Crystal record: RuAl5 (I4/mcm)

This crystal was built from CoAl5 (I4/mcm; itself a constructed crystal) by replacing Co by Ru.

We optimised the atoms and lattice with plane-wave r2SCAN in our DFT code, keeping the symmetry. For comparison we relaxed it with PBEsol (our DFT code).

Computing times, on virtual CPUs of a shared AMD EPYC server
Method | k-points | One run
r2SCAN (our DFT code) | 7×7×7 | 39 s on 1 CPU
PBEsol (our DFT code) | 7×7×7 | 25 s on 1 CPU
TM (VASP) | 7×7×7 | not given
r2SCAN+rVV10 (our DFT code) | 7×7×7 | 26 s on 1 CPU
HSE06 (our DFT code) | 7×7×7 | 35 s on 8 CPUs
PBEsol+DMFT (w2dynamics) | 6×6×6 | not given
One run is the wall time to compute the 12-atom cell from scratch, at fixed geometry with those k-points, plus any analysis of its bands, orbitals and charges, which differs between methods. DMFT's k-points and times are for primitive cells, which can have fewer atoms, and one run covers its bands and all the iterations of its loop.

The resistivity is only the part that phonons cause in a perfect, ordered crystal, by the Boltzmann equation with harmonic phonons and no thermal expansion. In tests, half of 74 compounds measured 1.1 to 2 times r2SCAN's value, or 1.2 to 2.1 times PBEsol's, in part from their defects. A quarter measured more, carbides often several times as much, and a few about a third less than was computed. The mean over directions is the inverse of the mean conductivity, and is near a polycrystal's value.

The crystal is tetragonal (I4/mcm). Its primitive cell in POSCAR format:
RuAl5
1.0
-3.1959 3.1959 4.8535
3.1959 -3.1959 4.8535
3.1959 3.1959 -4.8535
Al Ru
10 2
Direct
0 0 0
0.5 0.5 0
0.8006 0.3006 0.8081
0.1994 0.6994 0.1919
0.3006 0.4925 0.5
0.6994 0.5075 0.5
0.4925 0.9925 0.1919
0.5075 0.0075 0.8081
0.9925 0.8006 0.5
0.0075 0.1994 0.5
0.25 0.25 0
0.75 0.75 0

At 0 K, r2SCAN finds no imaginary vibration in a supercell of 96 atoms.

Formation energy (eV/atom): r2SCAN gives −0.351, PBEsol gives −0.314
Volume per atom (Å³): r2SCAN gives 16.52, PBEsol gives 16.39
Resistivity from phonons at 300 K (mean over directions), in μΩ cm: r2SCAN gives 51.8, PBEsol gives 42.0
Bulk modulus (GPa): PBEsol gives 110

It has no band gap in r2SCAN, and the states at the Fermi level are mainly Al p and Ru d. It has none in HSE06 either. Dynamical mean-field theory (PBEsol+DMFT in w2dynamics; U = 4.7 eV and J = 0.62 eV on Ru d) describes the paramagnet at 600 K. Such results depend on U and J. The paramagnet is a Fermi liquid. It has a mass enhancement of 1.0 and no large unscreened d moment.